Relaxed surfaces of Cs2Zn2HgSnTe6 (C2/c)

Miller indices refer to the conventional cell with roughly a = 12.2 Å, b = 12.4 Å, c = 24.1 Å, beta = 97.5°. A slab's termination, or an adsorbate's site, needn't be the most stable one. Unless it was free, the lattice is the bulk crystal's, which may come from another functional.

A (001) slab (8 Cs, 4 Hg, 4 Sn, 24 Te and 8 Zn atoms), relaxed in r2SCAN+rVV10:
48
Lattice="8.7014 0 0 -0.066 8.7011 0 0 0 37.6266" pbc="T T F"
Te -0.011 7.507 8.115
Te 4.227 7.733 8.117
Cs 4.311 3.037 8.882
Cs -0.026 3.494 8.872
Sn 6.46 7.62 9.722
Zn 2.108 7.618 9.787
Te 2.005 1.163 11.132
Te 2.276 5.372 11.13
Te 6.615 1.23 11.284
Te 6.373 5.307 11.281
Hg 4.157 0.913 12.827
Hg 0.127 5.622 12.828
Zn 0.085 0.979 12.864
Zn 4.201 5.556 12.856
Te 8.508 3.172 14.405
Te 4.479 3.364 14.4
Te 4.393 7.496 14.56
Te 8.528 7.736 14.565
Zn 2.111 7.616 15.8
Sn 2.144 3.268 15.893
Cs 6.356 1.088 16.949
Cs 6.62 5.445 16.988
Te 2.273 1.033 17.504
Te 2.017 5.5 17.506
Te 6.618 3.201 20.121
Te 6.363 7.668 20.123
Cs 2.016 3.256 20.638
Cs 2.279 7.613 20.678
Sn 6.491 5.433 21.734
Zn 6.524 1.086 21.827
Te 0.108 0.965 23.061
Te 4.242 1.205 23.066
Te 4.157 5.337 23.226
Te 0.127 5.529 23.222
Zn 4.434 3.145 24.771
Hg 8.508 3.079 24.799
Zn 8.551 7.722 24.763
Hg 4.478 7.789 24.799
Te 2.262 3.394 26.346
Te 2.02 7.471 26.343
Te 6.36 3.329 26.497
Te 6.63 7.538 26.494
Zn 6.527 1.083 27.84
Sn 2.176 1.081 27.905
Cs 4.325 5.664 28.745
Cs -0.04 5.207 28.754
Te 4.408 0.968 29.51
Te 8.646 1.194 29.511

A (11-2) slab (16 Cs, 8 Hg, 8 Sn, 48 Te and 16 Zn atoms), relaxed in r2SCAN+rVV10:
96
Lattice="8.7014 0 0 -2.2772 28.3168 0 0 0 29.9399" pbc="T T F"
Te 3.288 14.622 8.498
Hg 7.652 12.198 8.635
Te 1.076 10.488 8.684
Te 5.234 10.61 8.708
Zn 3.064 12.115 8.654
Te 7.33 14.845 8.796
Zn 1.015 15.772 8.788
Te 1.074 18.349 9
Cs 7.507 7.366 9.058
Cs 3.148 7.306 9.208
Cs 5.168 18.177 9.219
Cs 0.73 22.358 9.178
Te 5.424 21.831 9.596
Te 2.988 25.511 9.749
Te -1.143 25.677 9.867
Te 3.073 0.972 10.034
Te 7.625 1.138 9.993
Te 5.403 4.86 10.673
Sn 5.293 24.323 10.702
Te 0.905 4.923 10.815
Zn -1.412 28.039 11.024
Hg 3.249 27.995 11.074
Sn 3.155 3.366 11.331
Zn 7.503 3.249 11.434
Zn 0.963 10.696 11.395
Zn -1.148 14.498 11.448
Hg 3.006 14.544 11.372
Sn 5.326 10.63 11.589
Sn 0.919 18.277 11.778
Te 7.634 9.27 12.395
Te 0.856 13.095 12.376
Te 7.275 16.929 12.417
Te 3.006 9.362 12.503
Te 5.378 13.272 12.477
Te 3.305 17.063 12.568
Te 0.83 20.778 12.818
Cs 1.089 24.605 12.963
Cs 5.45 20.415 13.114
Te 5.159 24.116 13.497
Te -1.198 27.603 13.614
Te 2.948 27.79 13.868
Te 7.384 3.472 14.046
Te 3.236 3.387 14.12
Cs 5.333 6.634 14.347
Cs 0.94 6.484 14.378
Zn 5.214 26.618 14.373
Hg 0.82 1.812 14.523
Zn 5.412 1.904 14.633
Zn 3.025 16.828 15.307
Hg -1.084 16.92 15.417
Cs 3.104 12.098 15.593
Cs 7.497 12.248 15.562
Zn 0.946 20.431 15.567
Te 5.201 15.345 15.82
Te 1.053 15.261 15.894
Te 3.213 19.26 16.072
Te -1.343 19.447 16.326
Te 1.001 22.933 16.443
Cs 0.71 26.634 16.826
Cs 5.071 22.444 16.977
Te 5.331 26.272 17.121
Te 5.133 1.669 17.372
Te 5.431 9.37 17.437
Te 1.162 1.804 17.523
Te 3.059 5.461 17.462
Te 0.803 9.462 17.545
Te 7.582 5.638 17.564
Sn 7.519 0.455 18.162
Sn 3.111 8.102 18.351
Zn 0.884 4.234 18.492
Zn 7.474 8.036 18.545
Zn 0.935 15.484 18.506
Hg 5.431 4.189 18.568
Sn 5.282 15.367 18.609
Zn -1.129 19.011 18.916
Hg 2.911 19.054 18.866
Te 7.532 13.81 19.124
Sn 0.867 22.726 19.238
Te 3.034 13.872 19.267
Te 0.813 17.594 19.947
Te 5.364 17.761 19.906
Te -1.398 21.372 20.073
Te 3.172 21.538 20.191
Te 0.736 25.218 20.344
Cs 3.27 0.555 20.721
Cs 5.29 11.426 20.732
Cs 5.43 24.691 20.762
Te 7.363 0.383 20.94
Cs 0.93 11.367 20.882
Te 1.108 3.887 21.144
Zn 7.422 2.96 21.152
Te 3.204 8.122 21.231
Hg 0.786 6.534 21.305
Zn 5.373 6.618 21.286
Te 7.361 8.244 21.256
Te 5.149 4.111 21.442

A (111) slab (16 Cs, 8 Hg, 8 Sn, 48 Te and 16 Zn atoms), relaxed in r2SCAN+rVV10:
96
Lattice="8.7014 0 0 -2.0792 26.2214 0 0 0 31.7883" pbc="T T F"
Cs 5.268 15.856 7.86
Te 1.373 16.55 8.226
Te 7.595 12.972 9.02
Te 3.474 12.789 9.159
Cs 1.168 3.037 9.687
Cs 5.491 2.982 9.733
Sn 1.218 14.295 9.717
Te 1.164 25.927 9.796
Te 5.699 26.07 9.756
Te 1.253 9.099 9.859
Te 5.419 9.28 9.87
Hg 3.599 24.345 9.94
Zn -1.022 24.446 9.961
Te -0.79 21.943 10.157
Te 3.256 21.754 10.474
Zn 5.643 20.834 10.606
Zn 3.205 10.639 10.66
Hg -0.836 10.72 10.701
Te 3.272 5.508 11.239
Te 7.727 5.522 11.156
Te 5.711 18.316 11.204
Cs 1.1 18.563 11.313
Sn 5.503 7.134 11.539
Zn 1.144 7.232 11.603
Cs 5.696 14.403 12.033
Zn 7.662 0.024 12.471
Te 1.08 14.953 12.461
Sn 3.331 0.097 12.638
Hg -1.08 22.439 12.978
Zn 3.473 22.487 13.04
Te 3.418 11.518 13.139
Te 1.022 1.512 13.317
Te 5.62 1.555 13.285
Te 7.568 11.366 13.431
Zn 1.128 12.61 13.725
Te 5.467 24.009 13.778
Sn 5.535 18.799 13.941
Te 1.301 23.841 13.903
Te 1.046 7.444 14.215
Te 5.57 7.554 14.292
Te 3.194 20.23 14.366
Hg 3.157 9.182 14.465
Te -0.793 20.125 14.549
Zn 7.767 9.075 14.565
Cs 3.289 4.436 14.937
Cs 7.679 4.441 15.054
Te 5.428 16.497 15.375
Cs 1.371 17.001 15.603
Cs 5.318 12.824 16.186
Te 1.26 13.329 16.413
Cs -0.991 25.385 16.734
Cs 3.4 25.39 16.851
Te 7.481 9.701 17.239
Zn -1.079 20.75 17.224
Hg 3.531 20.644 17.323
Te 3.494 9.596 17.423
Te 1.118 22.272 17.497
Te 5.642 22.382 17.573
Sn 1.153 11.027 17.848
Te 5.387 5.985 17.885
Te 1.221 5.817 18.01
Zn 5.56 17.216 18.063
Te -0.879 18.46 18.357
Te 3.148 2.05 18.503
Te 7.745 2.093 18.471
Te 3.27 18.307 18.649
Zn 3.215 7.339 18.748
Hg 7.769 7.387 18.81
Sn 5.437 3.508 19.151
Zn 1.106 3.58 19.317
Te 5.608 14.873 19.327
Cs 0.992 15.423 19.756
Zn 5.544 22.594 20.186
Sn 1.185 22.692 20.25
Cs 5.588 11.263 20.475
Te 3.416 24.318 20.55
Te 0.977 11.51 20.585
Te -1.039 24.304 20.632
Hg -1.177 19.106 21.088
Zn 3.484 19.187 21.128
Zn 1.045 8.992 21.182
Te 3.432 8.072 21.314
Te 7.478 7.883 21.631
Zn 7.71 5.38 21.828
Hg 3.089 5.481 21.848
Te 1.269 20.546 21.918
Te 5.435 20.727 21.93
Te 0.99 3.756 22.032
Te 5.524 3.899 21.993
Cs 3.277 0.623 22.055
Cs 7.6 0.568 22.102
Sn 5.47 15.531 22.071
Te 3.214 17.036 22.63
Te -0.907 16.854 22.768
Te 5.315 13.276 23.562
Cs 1.42 13.97 23.928

A (110) slab (16 Cs, 8 Hg, 8 Sn, 48 Te and 16 Zn atoms), relaxed in r2SCAN+rVV10 with the first 47 atoms held:
96
Lattice="8.7014 0 0 -2.1452 23.9632 0 0 0 33.3767" pbc="T T F"
Cs 5.623 10.46 12.544
Te 1.005 10.966 12.646
Sn 5.489 15.183 12.956
Te 3.148 16.671 12.991
Te -0.872 16.653 13.19
Cs -1.042 22.318 13.442
Te 7.688 1.512 13.798
Cs 3.319 22.332 13.762
Te 3.212 1.489 14.021
Sn 5.449 3.102 14.056
Zn 1.101 3.203 14.065
Te 3.385 7.853 14.352
Te 7.516 7.83 14.616
Zn 1.1 9.072 14.595
Te 5.359 13.382 15.041
Cs 1.283 13.936 15.036
Te 1.024 19.593 15.375
Te 5.605 19.736 15.445
Zn -1.16 18.013 15.504
Hg 3.473 18.004 15.573
Hg 3.083 5.959 16.323
Zn 7.716 5.951 16.392
Te 0.951 4.227 16.451
Te 5.532 4.37 16.521
Cs 5.273 10.027 16.86
Te 1.197 10.582 16.856
Zn 5.456 14.892 17.301
Te -0.96 16.134 17.28
Te 3.171 16.11 17.544
Zn 5.455 20.76 17.831
Sn 1.108 20.861 17.84
Te 3.344 22.474 17.875
Cs 3.237 1.632 18.134
Te -1.132 22.451 18.098
Cs 7.599 1.645 18.454
Te 7.428 7.31 18.706
Te 3.408 7.292 18.905
Sn 1.067 8.78 18.941
Te 5.551 12.997 19.25
Cs 0.933 13.503 19.352
Hg -1.26 17.648 19.556
Zn 3.37 17.639 19.627
Te 1.189 19.171 20.038
Te 5.305 19.324 19.994
Te 5.301 4.007 20.523
Te 1.185 3.855 20.567
Zn 3.12 5.539 20.935
Cs 5.224 10.772 8.078
Te 1.281 11.318 8.152
Te -1.026 17.191 8.368
Te 3.345 17.283 8.575
Sn 1.181 21.401 9.023
Zn 5.515 16.081 9.201
Te -1.032 23.213 9.559
Te 3.301 23.293 9.574
Te 7.515 8.129 9.876
Zn 5.459 21.951 9.904
Cs 7.655 2.388 9.997
Te 3.427 7.99 10.083
Cs 3.247 2.22 10.155
Sn 1.155 9.595 10.227
Cs 1.09 14.432 10.343
Te 5.611 13.836 10.557
Hg -1.044 18.405 10.802
Zn 3.344 18.379 10.892
Te 1.261 19.928 11.498
Te 5.391 19.94 11.456
Te 5.37 4.845 11.899
Te 1.186 4.746 11.952
Zn 3.177 6.434 12.178
Hg 7.773 6.571 12.168
Hg 7.713 5.53 20.951
Te 0.92 10.095 21.36
Cs 5.49 9.798 21.476
Te 3.053 15.865 21.586
Sn 5.356 14.29 21.696
Te -0.969 15.773 21.848
Te 3.138 0.55 22.144
Te 7.628 0.57 22.133
Cs -1.088 21.311 22.264
Sn 5.373 2.093 22.541
Zn 1.039 2.183 22.592
Cs 3.246 21.411 22.571
Zn 0.984 7.851 22.71
Te 3.354 7.009 23.127
Te 7.415 6.927 23.424
Zn -1.157 17.659 23.592
Hg 3.394 17.77 23.613
Te 5.059 12.757 23.864
Zn 7.66 4.592 24.424
Hg 2.988 4.665 24.433
Te 0.971 18.692 24.542
Te 5.609 18.891 24.636
Cs 1.45 14.41 24.686
Te 0.902 3.072 25.086
Te 5.452 3.281 25.052
